Relaxed structures: F-43m GaAs(111)B on P63/mmc InSe(0001)

4 cells of GaAs(111)B on 4 of InSe(0001), with [01-1] along [11-20]; the film is strained by +0.8% and +0.8% in the plane and −0.3% along its normal. The learned potential PET-MAD placed the film on the substrate, for up to three pairs of terminations. DFT then relaxed up to 6 Å on each side of the interface, with the rest of the substrate held and the rest of the film rigid, and the same atoms of each slab alone.

The interface (28 As, 28 Ga, 24 In and 24 Se atoms), relaxed in r2SCAN+rVV10:
104
Lattice="8.0513 0 0 -4.0256 6.9726 0 0 0 60.48" pbc="T T F"
Se 0.006 2.33 7.577
Se 4.032 2.33 7.577
Se -2.006 5.816 7.577
Se 2.019 5.816 7.577
In 2.019 1.17 8.846
In 6.044 1.17 8.846
In 0.006 4.656 8.846
In 4.032 4.656 8.846
In 2.013 1.162 11.644
In 6.038 1.162 11.644
In 0 4.648 11.644
In 4.026 4.648 11.644
Se 0 2.324 12.912
Se 4.026 2.324 12.912
Se -2.013 5.81 12.912
Se 2.013 5.81 12.912
Se 2.013 1.162 16.041
Se 6.038 1.162 16.041
Se 0 4.648 16.041
Se 4.026 4.648 16.041
In 0 2.324 17.308
In 4.026 2.324 17.308
In -2.013 5.81 17.308
In 2.013 5.81 17.308
In 0 2.324 20.1
In 4.026 2.324 20.1
In -2.013 5.81 20.1
In 2.013 5.81 20.1
Se 2.013 1.162 21.367
Se 6.038 1.162 21.367
Se 0 4.648 21.367
Se 4.026 4.648 21.367
Se 0 2.324 24.496
Se 4.026 2.324 24.496
Se -2.013 5.81 24.496
Se 2.013 5.81 24.496
In 2.011 1.178 25.752
In 6.037 1.163 25.787
In 0.012 4.641 25.75
In 4.011 4.641 25.751
In 2.016 1.317 28.534
In 0.148 4.56 28.53
In 3.889 4.563 28.533
In 6.042 1.157 28.593
Se -2.004 5.801 29.486
Se -0.003 2.314 29.905
Se 4.036 2.315 29.904
Se 2.017 5.813 29.906
Ga -1.982 5.787 32.017
As 2.012 3.478 33.005
As -2.011 3.613 33.235
As -3.87 6.875 33.231
As -0.114 6.898 33.237
Ga 6.06 1.144 33.701
Ga 2.022 1.304 34.132
Ga 0.129 4.566 34.134
Ga 3.899 4.557 34.131
As 6.034 1.156 36.312
As 2.006 1.168 36.547
As 4.01 4.639 36.547
As 0.002 4.639 36.552
Ga -0.009 2.321 37.29
Ga 4.016 2.321 37.29
Ga -2.022 5.807 37.29
Ga 2.003 5.807 37.29
As -0.009 2.321 39.739
As 4.016 2.321 39.739
As -2.022 5.807 39.739
As 2.003 5.807 39.739
Ga 2.003 3.483 40.543
Ga 6.029 3.483 40.543
Ga -0.009 6.969 40.543
Ga 4.016 6.969 40.543
As 2.003 3.483 42.992
As 6.029 3.483 42.992
As -0.009 6.969 42.992
As 4.016 6.969 42.992
Ga 2.003 1.159 43.797
Ga 6.029 1.159 43.797
Ga -0.009 4.645 43.797
Ga 4.016 4.645 43.797
As 2.003 1.159 46.245
As 6.029 1.159 46.245
As -0.009 4.645 46.245
As 4.016 4.645 46.245
Ga -0.009 2.321 47.05
Ga 4.016 2.321 47.05
Ga -2.022 5.807 47.05
Ga 2.003 5.807 47.05
As -0.001 2.317 49.488
As 4.012 2.318 49.488
As -2.02 5.816 49.487
As 2.006 5.807 49.496
Ga 4.015 0 50.342
Ga 8.049 0 50.343
Ga 2.005 3.477 50.344
Ga 6.032 3.484 50.263
As 0.236 0.132 52.827
As 3.776 0.131 52.825
As 2.005 3.199 52.827
As 6.032 3.478 52.76
Ga 6.032 0.977 52.906
Ga 0.15 4.73 52.906
Ga 3.865 4.729 52.905

The strained slab of F-43m GaAs(111)B alone (28 As and 28 Ga atoms), relaxed in r2SCAN+rVV10:
56
Lattice="8.0513 0 0 -4.0256 6.9726 0 0 0 34.56" pbc="T T F"
Ga -1.982 5.786 6.831
As 2.016 3.476 7.786
As -2.007 3.592 8.08
As -3.889 6.885 8.077
As -0.096 6.903 8.082
Ga 6.06 1.142 8.536
Ga 2.023 1.318 8.924
Ga 3.889 4.548 8.923
Ga 0.147 4.555 8.928
As 6.049 1.147 11.138
As 2.019 1.154 11.348
As 4.028 4.633 11.347
As 0.01 4.634 11.354
Ga 0.005 2.312 12.096
Ga 4.031 2.312 12.096
Ga -2.008 5.798 12.096
Ga 2.018 5.798 12.096
As 0.005 2.312 14.544
As 4.031 2.312 14.544
As -2.008 5.798 14.544
As 2.018 5.798 14.544
Ga 2.018 3.474 15.349
Ga 6.044 3.474 15.349
Ga 0.005 6.961 15.349
Ga 4.031 6.961 15.349
As 2.018 3.474 17.797
As 6.044 3.474 17.797
As 0.005 6.961 17.797
As 4.031 6.961 17.797
Ga 2.018 1.15 18.602
Ga 6.044 1.15 18.602
Ga 0.005 4.636 18.602
Ga 4.031 4.636 18.602
As 2.018 1.15 21.05
As 6.043 1.15 21.05
As 0.005 4.636 21.05
As 4.031 4.636 21.05
Ga 0.005 2.312 21.855
Ga 4.031 2.312 21.855
Ga -2.008 5.798 21.855
Ga 2.018 5.798 21.855
As 0.013 2.308 24.294
As 4.027 2.309 24.294
As -2.006 5.807 24.293
As 2.021 5.799 24.302
Ga -2.005 3.475 25.069
Ga -4.013 6.963 25.149
Ga 0.004 6.964 25.148
Ga 2.019 3.469 25.15
As 0.251 0.123 27.633
As 3.791 0.123 27.631
As 2.02 3.19 27.633
As 6.046 3.469 27.565
Ga 6.046 0.968 27.712
Ga 0.164 4.721 27.712
Ga 3.88 4.72 27.711

The interface (28 As, 28 Ga, 24 In and 24 Se atoms), relaxed in r2SCAN+rVV10:
104
Lattice="8.0513 0 0 -4.0256 6.9726 0 0 0 60.48" pbc="T T F"
Se 0.006 2.33 6.532
Se 4.032 2.33 6.532
Se -2.006 5.816 6.532
Se 2.019 5.816 6.532
In 2.019 1.17 7.802
In 6.044 1.17 7.802
In 0.006 4.656 7.802
In 4.032 4.656 7.802
In 2.013 1.162 10.6
In 6.038 1.162 10.6
In 0 4.648 10.6
In 4.026 4.648 10.6
Se 0 2.324 11.867
Se 4.026 2.324 11.867
Se -2.013 5.81 11.867
Se 2.013 5.81 11.867
Se 2.013 1.162 14.996
Se 6.038 1.162 14.996
Se 0 4.648 14.996
Se 4.026 4.648 14.996
In 0 2.324 16.264
In 4.026 2.324 16.264
In -2.013 5.81 16.264
In 2.013 5.81 16.264
In 0 2.324 19.055
In 4.026 2.324 19.055
In -2.013 5.81 19.055
In 2.013 5.81 19.055
Se 2.013 1.162 20.322
Se 6.038 1.162 20.322
Se 0 4.648 20.322
Se 4.026 4.648 20.322
Se 0 2.324 23.451
Se 4.026 2.324 23.451
Se -2.013 5.81 23.451
Se 2.013 5.81 23.451
In 2.012 1.163 24.711
In 6.036 1.163 24.721
In -0.002 4.65 24.712
In 4.025 4.649 24.712
In 2.018 1.155 27.492
In 6.04 1.164 27.515
In -0.001 4.654 27.492
In 4.039 4.655 27.492
Se 0.017 2.33 28.758
Se 4.018 2.334 28.764
Se -2.005 5.812 28.762
Se 2.02 5.798 28.76
As 4.105 0.043 31.677
As 8.003 0.053 31.678
As 6.064 3.434 31.677
Ga 2.031 0.638 32.745
Ga 6.051 1.18 32.73
Ga 4.512 4.934 32.745
Ga -0.452 4.935 32.753
As 2.025 1.22 35.123
As 0.052 4.646 35.128
As 4.006 4.65 35.124
As 6.049 1.183 35.159
Ga -0.007 2.331 35.937
Ga 4.054 2.335 35.936
Ga -1.997 5.83 35.914
Ga 2.028 5.854 35.937
As 0.002 2.35 38.382
As 4.028 2.35 38.382
As -2.011 5.836 38.382
As 2.015 5.836 38.382
Ga 0.002 0.026 39.187
Ga 4.028 0.026 39.187
Ga -2.011 3.512 39.187
Ga 2.015 3.512 39.187
As 0.002 0.026 41.635
As 4.028 0.026 41.635
As -2.011 3.512 41.635
As 2.015 3.512 41.635
Ga 2.015 1.188 42.44
Ga 6.04 1.188 42.44
Ga 0.002 4.674 42.44
Ga 4.028 4.674 42.44
As 2.015 1.188 44.888
As 6.04 1.188 44.888
As 0.002 4.674 44.888
As 4.028 4.674 44.888
Ga 0.002 2.35 45.693
Ga 4.028 2.35 45.693
Ga -2.011 5.836 45.693
Ga 2.015 5.836 45.693
As 0.002 2.35 48.141
As 4.028 2.35 48.141
As -2.011 5.836 48.141
As 2.015 5.836 48.141
Ga -0.009 0.032 48.862
Ga 4.04 0.033 48.861
Ga -2.011 3.5 48.859
Ga 2.013 3.512 49.193
As 0.015 0.015 51.287
As 4.016 0.009 51.286
As -2.01 3.529 51.285
Ga 6.039 1.188 51.533
As 2.016 3.503 51.897
Ga 2.017 0.925 52.405
Ga -0.215 4.793 52.411
Ga 4.247 4.799 52.408
As -2.007 5.83 53.962

The strained slab of F-43m GaAs(111)B alone (28 As and 28 Ga atoms), relaxed in r2SCAN+rVV10:
56
Lattice="8.0513 0 0 -4.0256 6.9726 0 0 0 35.84" pbc="T T F"
As 4.129 0.047 6.801
As -0.033 0.06 6.796
As -1.967 3.435 6.8
Ga 2.049 0.649 7.864
Ga 6.072 1.184 7.872
Ga -0.423 4.934 7.875
Ga 4.524 4.935 7.864
As 2.044 1.223 10.25
As 6.069 1.186 10.298
As 0.071 4.649 10.257
As 4.024 4.653 10.25
Ga -1.979 5.832 11.044
Ga 0.013 2.334 11.069
Ga 4.074 2.338 11.069
Ga 2.047 5.856 11.069
As 0.026 2.35 13.514
As 4.051 2.35 13.514
As -1.987 5.837 13.514
As 2.038 5.837 13.514
Ga 0.026 0.026 14.319
Ga 4.051 0.026 14.319
Ga -1.987 3.513 14.319
Ga 2.038 3.513 14.319
As 0.026 0.026 16.767
As 4.051 0.026 16.767
As -1.987 3.513 16.767
As 2.038 3.513 16.767
Ga 2.038 1.188 17.572
Ga 6.064 1.188 17.572
Ga 0.026 4.675 17.572
Ga 4.051 4.675 17.572
As 2.038 1.188 20.02
As 6.064 1.188 20.02
As 0.025 4.675 20.02
As 4.051 4.675 20.02
Ga 0.026 2.35 20.825
Ga 4.051 2.35 20.825
Ga -1.987 5.837 20.825
Ga 2.038 5.837 20.825
As 0.026 2.35 23.273
As 4.051 2.35 23.273
As -1.987 5.837 23.273
As 2.038 5.837 23.273
Ga 0.014 0.032 23.994
Ga 4.063 0.033 23.993
Ga -1.988 3.5 23.991
Ga 2.037 3.512 24.325
As 0.039 0.015 26.419
As 4.039 0.009 26.418
As -1.986 3.529 26.417
Ga 6.063 1.188 26.665
As 2.039 3.503 27.029
Ga 2.041 0.926 27.537
Ga -0.191 4.794 27.543
Ga 4.271 4.799 27.54
As -1.983 5.83 29.094
